Relaxed structures: amorphous Ge17S53Se30

A learned potential made each cell by melting and quenching, and DFT then relaxed it at 0 K.

A cell of the glass, with its volume free (Ge17S53Se30), relaxed in r2SCAN+rVV10:
100
Lattice="14.2257 0 0 0 14.2257 0 0 0 14.2257" pbc="T T T"
S 5.934 11.632 0.159
S 3.242 14.03 0.17
Se 12.731 0.858 0.361
S 2.627 6.737 0.374
S 11.279 10.143 0.409
S 6.17 4.914 0.475
S 7.851 10.896 0.472
S 11.267 4.805 0.668
Ge 10.522 0.19 0.95
Se 13.942 12.302 1.046
Se 13.392 4.639 1.117
S 5.871 2.932 1.161
Se 2.47 4.67 1.271
S 0.828 10.426 1.375
S 9.17 1.811 1.672
Se 4.646 10.875 1.698
Ge 13.42 2.407 2.023
S 6.668 7.987 2.097
Se 2.202 14.066 2.109
Ge 6.773 5.791 2.444
Ge 8.331 12.048 2.362
S 10.472 12.733 2.425
S 10.152 8.145 2.616
S 6.624 13.568 2.599
Se 1.5 2.018 2.652
Se 8.8 4.793 3.126
S 13.49 7.959 3.119
S 5.246 12.392 3.431
Ge 3.23 5.354 3.452
Ge 8.218 8.655 3.584
S 2.658 7.494 3.813
S 12.13 2.084 3.873
S 5.359 4.949 3.95
S 12.901 0.201 4.2
S 8.163 10.778 4.212
Ge 11.629 8.189 4.293
Ge 0.621 7.063 4.635
Se 0.241 4.709 4.774
S 4.746 1.598 4.973
S 6.747 1.951 5.072
S 13.624 10.853 5.111
S 2.353 4.208 5.169
Ge 9.172 5.864 5.202
S 0.273 0.307 5.462
S 11.742 10.16 5.46
S 11.318 6.391 5.599
S 7.881 7.649 5.558
S 6.959 13.234 6.616
Ge 6.976 3.452 6.765
S 9.045 4.294 6.773
S 4.023 1.294 6.914
Se 0.315 7.654 6.895
Ge 0.532 10.022 6.912
S 2.705 10.745 6.888
Se 5.343 5.126 7.155
Se 13.607 13.547 7.263
Se 6.341 11.282 7.397
S 3.65 9.031 7.475
Se 12.092 3.309 7.684
Ge 5.865 0.484 7.943
S 14.181 3.069 8.338
Se 9.684 9.837 8.515
S 7.196 2.16 8.583
Ge 14.162 0.915 8.943
S 13.726 10.021 8.973
Se 7.174 7.44 9.303
Ge 7.828 11.067 9.289
Se 6.137 5.357 9.362
S 2.643 5.522 9.434
S 10.339 5.781 9.446
S 3.483 8.972 9.529
S 2.05 0.474 9.576
S 11.147 3.975 9.639
Se 11.95 7.382 9.796
S 5.155 13.747 9.833
Se 8.729 13.167 9.87
S 12.308 12.707 9.992
Se 3.286 3.539 10.18
S 14.105 11.556 10.2
Ge 5.53 8.695 10.452
Se 10.684 9.109 10.627
S 12.823 0.314 10.687
S 1.615 6.277 11.005
S 6.737 10.453 11.137
Se 6.923 13.999 11.136
Se 2.032 1.352 11.59
Se 4.375 4.219 12.199
Se 8.957 3.75 12.506
Ge 3.342 6.341 12.494
S 4.856 8.015 12.484
S 0.697 8.896 12.511
Se 1.965 13.415 12.724
Se 11.245 3.951 12.792
S 9.577 14.118 13.165
Se 11.68 8.333 13.441
Se 12.368 11.731 13.57
S 13.812 7.734 13.726
S 6.218 1.767 13.772
Ge 8.495 1.781 13.761
Se 2.124 10.114 13.891

A cell of the glass, with its volume free (Ge17S53Se30), relaxed in r2SCAN+rVV10:
100
Lattice="14.2657 0 0 0 14.2657 0 0 0 14.2657" pbc="T T T"
S 3.791 3.716 0.012
Ge 11.959 1.296 0.068
S 10.337 4.103 0.115
S 5.231 13.3 0.123
S 13.659 2.729 0.224
Ge 0.191 13.071 0.424
Se 1.989 0.338 0.576
Ge 12.458 4.553 0.668
S 10.162 2.275 1.03
Se 12.277 13.529 1.218
S 0.577 11.075 1.417
S 9.32 7.284 1.471
Se 7.303 6.173 1.628
Se 1.684 8.041 2.524
S 7.222 11.651 2.493
S 12.724 5.318 2.782
S 3.74 11.774 2.756
Ge 2.144 0.896 2.879
S 5.517 8.875 2.957
S 2.988 6.332 3.058
S 7.347 9.69 3.124
S 1.524 3.021 3.188
Ge 1.59 11.779 3.291
S 10.81 5.261 3.484
S 12.001 9.074 3.517
S 4.276 1.009 3.56
Se 7.478 5.031 3.645
Se 12.311 1.758 3.834
S 8.913 1.871 3.878
S 11.748 11.044 4.027
S 0.803 13.757 3.971
S 6.907 12.83 4.136
Ge 4.654 13.174 4.245
Ge 10.624 3.242 4.516
Ge 0.772 8.51 4.702
Ge 14.244 2.703 4.772
Se 4.582 9.205 4.966
S 9.943 11.248 5.009
Ge 3.686 7.037 5.074
S 12.86 8.061 5.087
S 0.972 10.7 5.135
S 6.837 6.212 5.438
Se 7.79 1.448 5.747
S 13.902 4.532 5.984
S 5.013 5.479 6.006
S 1.824 7.323 6.269
S 0.782 1.37 6.4
Se 3.86 12.719 6.413
S 10.369 3.786 6.66
S 10.363 11.117 6.996
S 11.337 0.352 7.075
Ge 9.59 1.785 7.262
S 10.34 9.076 7.412
Ge 0.303 3.149 7.637
Se 4.518 0.582 7.756
S 6.513 13.58 8.042
Se 2.169 4.229 8.575
Se 6.594 9.084 8.731
S 12.386 0.694 8.81
S 1.439 9.36 8.898
Se 2.495 0.262 8.96
S 12.873 2.657 9.083
Ge 8.905 8.843 9.133
Se 12.569 7.558 9.275
Se 8.719 2 9.439
Se 2.248 11.382 9.446
S 5.201 2.308 9.59
Se 7.821 14.078 9.643
S 12.838 11.394 9.738
S 3.923 6.64 9.792
Ge 3.039 2.431 9.886
Se 7.355 5.551 9.876
Se 9.418 6.707 10.087
Ge 13.829 9.421 10.094
Ge 5.959 7.413 10.3
S 13.711 5.933 10.356
S 9.495 10.59 10.451
Se 4.095 11.044 10.748
Se 2.774 7.579 11.453
S 12.531 5.232 11.809
Se 1.876 2.111 11.909
S 8.021 10.507 11.905
Ge 12.557 11.967 11.899
Se 11.604 1.035 12
S 10.727 13.292 12.027
S 0.012 9.237 12.287
S 5.832 8.171 12.448
Se 5.483 0.217 12.533
S 0.227 12.946 12.451
Se 7.624 1.066 12.773
S 2.273 4.011 13.02
S 4.2 7.065 13.033
Se 3.304 10.868 13.031
Se 5.668 4.261 13.084
Se 12.3 9.897 13.052
S 13.041 6.242 13.595
Se 9.47 7.875 13.703
S 8.954 10.139 13.656
S 5.271 11.331 13.861
Se 7.223 2.97 14.166

A cell of the glass, with its volume free (Ge17S53Se30), relaxed in r2SCAN+rVV10:
100
Lattice="14.2122 0 0 0 14.2122 0 0 0 14.2122" pbc="T T T"
Se 12.915 8.742 0.019
S 13.42 2.314 0.07
Se 2.838 6.525 0.346
Se 6.924 6.534 0.304
Se 2.175 11.101 0.516
Ge 11.949 0.732 0.733
S 6.056 3.037 0.797
Ge 7.845 4.36 0.787
S 2.651 1.471 1.141
Ge 4.915 6.074 1.488
S 4.152 11.054 1.465
S 13.469 13.485 1.487
Ge 0.44 1.213 1.581
S 1.66 5.224 1.693
S 0.011 8.886 1.794
Se 12.052 4.779 2.033
S 9.848 7.885 1.988
S 5.014 3.952 2.311
S 10.579 1.307 2.388
Se 6.166 13.869 2.827
S 8.448 4.474 2.95
Ge 10.173 5.86 2.952
Ge 4.223 12.557 3.132
S 8.314 8.485 3.204
Ge 11.959 2.762 3.33
Se 4.69 7.63 3.319
Se 13.134 7.669 3.262
S 2.332 13.7 3.538
Se 0.013 2.15 3.738
Se 1.636 5.968 3.806
S 1.69 9.301 4.649
Se 3.305 4.835 4.922
S 5.16 6.236 4.88
Ge 6.541 0.165 5.128
S 10.476 6.376 5.145
Ge 9.408 8.339 5.174
S 4.285 11.716 5.246
S 7.73 2.062 5.262
Ge 12.893 8.949 5.283
S 0.215 10.589 5.277
S 11.028 3.117 5.373
Ge 3.174 13.62 5.642
S 10.906 9.941 5.674
Se 9.825 1.374 5.829
S 4.68 0.99 6.129
S 7.891 12.877 6.105
S 2.79 8.633 6.245
S 6.212 9.557 6.242
S 13.519 7.218 6.643
Se 7.715 8.077 6.856
Se 0.113 3.97 6.954
S 1.437 13.357 7.013
S 2.003 2.901 7.34
Ge 6.763 11.429 7.412
S 5.07 4.345 7.561
Ge 1.238 7.755 7.63
S 7.019 4.526 7.999
Ge 1.371 0.991 8.303
Se 4.393 6.446 8.312
Se 13.034 10.358 8.65
Se 5.132 12.589 8.707
S 8.656 1.141 8.79
Se 3.382 11.038 8.839
S 2.31 6.185 8.9
S 10.699 7.831 8.901
S 8.297 10.652 8.857
S 13.481 1.116 9.045
Ge 13.3 3.363 9.011
Se 11.052 4.152 8.989
Se 0.775 9.34 9.411
S 10.651 13.127 9.715
S 2.992 0.565 9.773
Se 4.488 9.197 9.77
S 10.325 0.948 9.932
S 11.447 9.461 9.899
S 7.308 0.112 9.961
Se 7.419 3.803 10.079
Ge 11.512 6.176 10.178
Ge 8.552 12.425 10.174
S 3.409 2.471 10.537
Se 13.87 6.382 10.56
S 7.542 7.219 10.616
Se 0.01 4.11 11.059
Se 6.416 5.474 11.379
S 13.553 13.283 11.864
S 8.907 7.89 11.98
S 4.121 9.3 11.974
S 13.217 11.358 12.122
Se 10.397 6.305 12.33
S 4.061 2.304 12.428
S 8.454 11.83 12.357
Se 2.509 12.26 12.648
S 1.162 13.929 12.806
S 6.498 11.821 12.913
Se 6.009 9.625 13.005
S 10.577 0.295 13.212
Se 9.179 3.375 13.247
S 8.829 1.169 13.737
S 2.689 2.921 13.89
Se 11.84 10.759 13.857

A cell of the glass, with its volume free (Ge17S53Se30), relaxed in r2SCAN+rVV10:
100
Lattice="14.1469 0 0 0 14.1469 0 0 0 14.1469" pbc="T T T"
S 7.663 4.348 0.077
S 11.744 13.977 0.143
S 11.324 4.94 0.399
Se 1.676 7.796 0.66
Ge 9.567 13.886 0.678
Se 13.488 5.087 0.773
S 13.748 10.985 0.781
S 3.789 2.355 0.945
Se 5.397 13.222 1.133
Se 7.23 2.536 1.306
S 6.79 7.215 1.618
Se 5.042 10.194 1.716
Se 9.416 1.847 1.78
Se 0.25 1.901 1.814
S 14.143 6.99 1.805
Se 11.37 8.386 1.952
Se 8.911 12.136 2.123
S 5.115 7.99 2.418
Se 2.458 1.498 2.499
S 3.03 10.557 2.467
S 9.371 8.912 2.733
S 8.299 7.194 3.022
Se 4.815 4.653 3.355
S 0.856 12.998 3.724
S 11.598 0.064 3.882
Se 2.787 5.703 3.9
Se 13.886 2.747 4.036
S 11.852 3.482 4.009
Ge 9.723 13.015 4.19
Se 12.006 5.687 4.346
S 12.16 10.781 4.421
Ge 3.352 10.907 4.658
Ge 13.051 12.787 4.857
Se 5.658 3.41 5.142
S 5.348 11.826 5.143
Se 7.976 0.109 5.219
S 4.543 1.505 5.204
S 6.746 10.346 5.233
S 2.254 12.814 5.214
Se 10.295 11.163 5.545
Ge 3.477 7.172 5.67
S 2.532 9.21 5.871
Se 5.801 6.872 5.983
S 13.252 5.679 6.153
S 11.048 1.473 6.833
Se 10.164 7.46 7.01
Se 3.391 1.721 7.074
S 13.341 13.08 7.063
Ge 8.995 0.724 7.271
Se 2.212 6.063 7.337
Se 7.373 10.132 7.343
S 12.709 9.714 7.41
Se 0.244 11.153 7.364
Ge 11.852 6.052 7.888
Ge 6.182 8.135 7.939
S 7.592 2.348 8.07
Se 4.548 0.304 8.546
S 13.923 2.421 8.552
Ge 11.662 2.455 8.731
S 3.137 12.774 8.823
S 9.047 13.231 8.819
S 10.784 4.455 9.101
S 4.354 8.749 9.058
S 7.504 6.815 9.22
Se 9.385 7.964 9.185
Ge 3.32 6.783 9.261
S 12.371 9.088 9.33
S 0.29 4.198 9.414
S 13.137 7.186 9.382
S 10.923 13.504 9.601
S 1.619 13.561 9.947
S 7.288 1.778 10.013
S 4.495 5.038 10.041
S 11.009 1.191 10.513
S 1.954 7.043 11.012
Se 8.578 2.961 11.342
S 13.289 12.321 11.542
Se 0.054 4.175 11.619
S 5.24 12.805 11.623
Ge 3.262 5.458 11.878
Ge 1.346 12.498 11.937
S 4.848 0.648 11.979
S 5.802 9.426 12.078
Se 2.205 10.299 12.097
Se 6.086 7.284 12.27
S 6.94 4.159 12.359
S 2.021 3.65 12.458
S 13.04 8.28 12.55
S 10.825 5.643 12.675
S 9.653 7.314 12.941
S 8.411 13.721 12.917
S 10.45 10.795 13.148
S 7.196 10.28 13.433
Ge 6.621 12.465 13.379
Ge 12.311 11.968 13.51
S 4.533 6.249 13.55
Ge 0.505 9.458 13.554
Ge 11.208 8.766 13.725
Ge 3.867 0.395 13.977
Se 1.626 13.757 13.952

A cell of the glass, with its volume free (Ge17S53Se30), relaxed in r2SCAN+rVV10:
100
Lattice="14.3792 0 0 0 14.3792 0 0 0 14.3792" pbc="T T T"
Se 7.824 0.221 0.087
S 7.108 10.991 0.227
Se 7.276 4.668 0.553
S 0.71 2.101 0.749
S 4.078 9.219 0.697
S 13.87 13.114 0.671
S 5.517 5.978 0.822
S 0.716 10.108 0.875
S 9.15 8.057 1.499
S 13.202 9.682 1.547
Se 10.723 2.152 1.633
S 10.458 12.272 1.869
Se 2.762 12.82 2.05
S 4.353 2.781 2.113
Ge 12.675 11.821 2.098
S 11.771 5.672 2.418
Ge 4.573 4.965 2.538
S 2.707 6.161 2.717
Ge 3.661 8.183 2.67
Se 4.852 13.747 2.675
S 13.709 5.345 2.784
S 11.435 0.746 3.205
Se 5.534 10.653 3.321
S 10.153 13.548 3.443
Se 7.405 1.265 3.679
Se 13.652 3.224 3.662
Ge 3.224 11.219 3.738
S 5.527 8.484 3.839
S 2.085 9.321 3.816
Ge 5.456 2.608 4.069
S 13.5 12.435 4.099
Se 11.56 9.148 4.209
Se 10.644 5.947 4.333
Se 1.385 2.871 4.355
S 5.747 4.792 4.441
S 9.432 4.095 4.548
Ge 4.525 13.861 5.088
Ge 12.779 10.784 5.443
S 8.06 9.915 5.569
S 2.881 12.464 5.615
S 13.959 6.796 5.674
Se 4.163 1.706 5.844
Se 7.762 0.468 5.86
Se 10.47 2.734 5.905
S 6.436 13.058 5.956
Ge 10.157 9.421 6.089
Se 1.487 4.011 6.592
S 13.924 4.973 6.563
Se 0.374 10.119 6.602
S 3.763 8.166 6.88
S 11.187 11.18 7.005
S 6.645 6.823 7.166
S 10.152 7.452 7.154
Ge 6.987 9.05 7.329
Se 4.839 10.072 7.405
Se 13.903 8.161 7.501
Se 10.085 4.013 7.924
S 4.764 6.861 8.039
S 6.6 2.443 8.256
Ge 9.606 8.095 9.211
S 5.657 3.873 9.335
S 7.971 9.588 9.279
S 2.025 6.238 9.442
Se 8.404 13.684 9.439
Se 10.335 2.361 9.52
S 1.954 13.359 9.696
Ge 8.044 1.648 9.799
Se 2.292 10.002 9.769
S 6.427 12.76 9.901
S 12.936 5.526 9.977
Se 3.764 2.841 10.116
S 9.479 6.142 10.326
S 11.359 8.951 10.273
S 0.176 9.741 10.285
S 2.892 11.896 10.753
Se 0.197 13.992 10.888
Ge 3.073 4.947 10.977
Ge 0.407 6.269 10.962
Ge 11.49 6.854 11.041
S 0.881 1.607 11.61
S 7.268 2.423 11.789
Se 5.063 5.911 11.825
S 6.051 13.31 11.816
Se 0.018 8.384 12.043
Se 9.638 11.843 11.952
S 4.148 7.938 12.05
S 1.387 4.911 12.461
S 7.891 7.859 12.79
S 8.716 1.642 13.018
Ge 7.734 12.591 13.172
Se 2.134 1.5 13.357
Se 11.893 6.776 13.379
S 10.5 10.501 13.513
S 10.401 5.169 13.69
S 2.977 8.153 13.67
Se 0.262 11.554 13.66
S 11.929 1.653 14.236
Ge 8.649 9.434 14.183
S 13.509 2.994 14.299
Ge 8.697 6.463 14.348

A cell of the glass, with its volume free (Ge17S53Se30), relaxed in r2SCAN+rVV10:
100
Lattice="14.376 0 0 0 14.376 0 0 0 14.376" pbc="T T T"
S 12.155 0.981 0.301
S 10.335 12.736 0.313
Ge 13.985 2.296 0.415
Se 7.604 5.677 0.421
Ge 9.976 10.531 0.478
Ge 13.625 13.699 0.607
S 1.061 0.632 0.824
Se 5.067 12.503 0.951
Se 5.135 1.451 1.468
Se 2.77 6.102 1.483
S 5.465 8.21 1.557
S 7.374 7.454 1.704
S 13.859 3.915 1.931
Se 7.586 3.964 2.024
S 5.477 3.419 2.425
S 13.297 12.334 2.356
Ge 11.063 12.425 2.416
S 4.349 6.99 2.771
Se 10.111 10.306 2.841
S 5.804 12.454 3.041
S 10.496 3.143 3.38
Ge 4.905 0.106 3.467
Ge 12.723 3.082 3.664
S 10.207 14.025 3.669
S 2.394 2.028 3.807
Se 2.569 14.194 3.865
S 9.971 6.812 4.365
Se 13.669 1.104 4.502
Ge 10.655 4.772 4.928
S 7.226 8.933 4.889
S 6.82 5.357 5.049
S 12.88 4.804 5.102
Ge 11.831 14.151 5.195
S 2.374 11.359 5.323
Se 5.63 1.245 5.443
Se 2.161 7.755 5.55
Se 12.977 12.093 5.534
Ge 8.148 7.047 5.637
Se 3.624 9.558 5.559
Ge 3.486 2.306 5.74
S 3.48 4.525 5.791
Se 8.596 0.795 6.462
Ge 7.683 10.244 6.617
S 9.556 11.456 6.597
S 6.199 11.91 6.647
Ge 5.411 5.069 6.753
S 9.72 4.077 6.865
Se 10.808 0.533 7.23
S 2.203 12.202 7.189
Ge 8.075 13.006 7.286
S 2.289 1.381 7.407
Se 13.649 7.014 7.688
Se 1.56 7.433 7.829
S 8.791 7.404 7.771
S 4.984 6.915 7.897
S 12.449 8.855 7.907
Se 13.19 12.368 7.9
S 6.119 3.406 8.095
Se 12.951 3.511 8.142
S 11.124 4.814 8.149
S 0.686 11.201 8.101
S 7.574 8.926 8.441
Se 2.525 2.745 9.128
Se 7.96 13.18 9.688
S 5.766 13.118 9.841
S 6.468 4.374 9.885
Ge 4.951 6.021 9.943
Se 5.276 10.972 10.004
S 0.219 14.224 9.956
Ge 12.073 8.891 10.12
S 13.06 2.894 10.243
Se 12.655 0.714 10.443
Se 10.091 10.214 10.444
Se 4.17 1.869 10.489
Se 9.143 2.05 10.531
S 2.858 5.71 10.683
S 11.723 6.799 10.89
Se 13.844 6.113 10.968
S 13.798 9.811 11.171
S 3.153 14.359 11.34
S 11.015 12 11.378
S 9.599 4.062 11.615
S 5.647 7.313 11.609
S 1.267 0.413 11.731
S 2.663 9.818 11.871
S 9.375 0.759 12.287
Se 4.681 10.762 12.281
Ge 3.674 6.682 12.547
Ge 12.551 10.962 12.628
S 0.438 3.366 13.004
S 7.513 11.828 12.978
Se 0.021 5.557 13.19
S 14.143 12.382 13.252
S 10.258 3.496 13.393
S 2.533 8.455 13.371
Se 8.614 2.004 13.942
S 11.67 9.392 13.951
S 7.908 10.117 14.009
Se 3.89 4.963 14.174
S 6.851 13.297 14.264
